Relaxed crystal structures

Gd4TiO4Se4 (C2/m), relaxed in r2SCAN:
{"group": "C2/m", "cell": {"a": 15.881, "b": 3.761, "c": 9.699, "beta": 117.85}, "sites": [["Gd", "4i", 0.2233, 0, 0.3258], ["Gd", "4i", 0.475, 0, 0.6689], ["Ti", "2a", 0, 0, 0], ["O", "4i", 0.0517, 0, 0.2204], ["O", "4i", 0.3172, 0, 0.5901], ["Se", "4i", 0.116, 0, 0.6322], ["Se", "4i", 0.3793, 0, 0.984]]}

KGd2CuSe4 (Cmcm), relaxed in r2SCAN:
{"group": "Cmcm", "cell": {"a": 4.137, "b": 14.107, "c": 14.373}, "sites": [["K", "4c", 0, 0.1107, 0.25], ["Gd", "8f", 0, 0.3654, 0.0638], ["Cu", "4c", 0, 0.8396, 0.25], ["Se", "4a", 0, 0, 0], ["Se", "4c", 0, 0.4342, 0.25], ["Se", "8f", 0, 0.2652, 0.6136]]}

BaGd2Se4 (Pnma), relaxed in r2SCAN:
{"group": "Pnma", "cell": {"a": 12.854, "b": 4.242, "c": 15.278}, "sites": [["Ba", "4c", 0.2417, 0.25, 0.1634], ["Gd", "4c", 0.0663, 0.25, 0.3911], ["Gd", "4c", 0.0796, 0.25, 0.8996], ["Se", "4c", 0.0842, 0.25, 0.5777], ["Se", "4c", 0.2931, 0.25, 0.8334], ["Se", "4c", 0.373, 0.25, 0.5252], ["Se", "4c", 0.4769, 0.25, 0.2834]]}

BaTb2Se4 (Pnma), relaxed in r2SCAN:
{"group": "Pnma", "cell": {"a": 12.823, "b": 4.209, "c": 15.195}, "sites": [["Ba", "4c", 0.2408, 0.25, 0.1642], ["Tb", "4c", 0.0648, 0.25, 0.3912], ["Tb", "4c", 0.0798, 0.25, 0.9], ["Se", "4c", 0.085, 0.25, 0.5771], ["Se", "4c", 0.2938, 0.25, 0.8361], ["Se", "4c", 0.3741, 0.25, 0.5255], ["Se", "4c", 0.4757, 0.25, 0.2833]]}

RbGdSe2 (R-3m), relaxed in r2SCAN:
{"group": "R-3m", "cell": {"a": 4.27, "c": 23.851}, "sites": [["Rb", "3a", 0, 0, 0], ["Gd", "3b", 0, 0, 0.5], ["Se", "6c", 0, 0, 0.2325]]}

RbTbSe2 (R-3m), relaxed in r2SCAN:
{"group": "R-3m", "cell": {"a": 4.233, "c": 23.846}, "sites": [["Rb", "3a", 0, 0, 0], ["Tb", "3b", 0, 0, 0.5], ["Se", "6c", 0, 0, 0.2322]]}
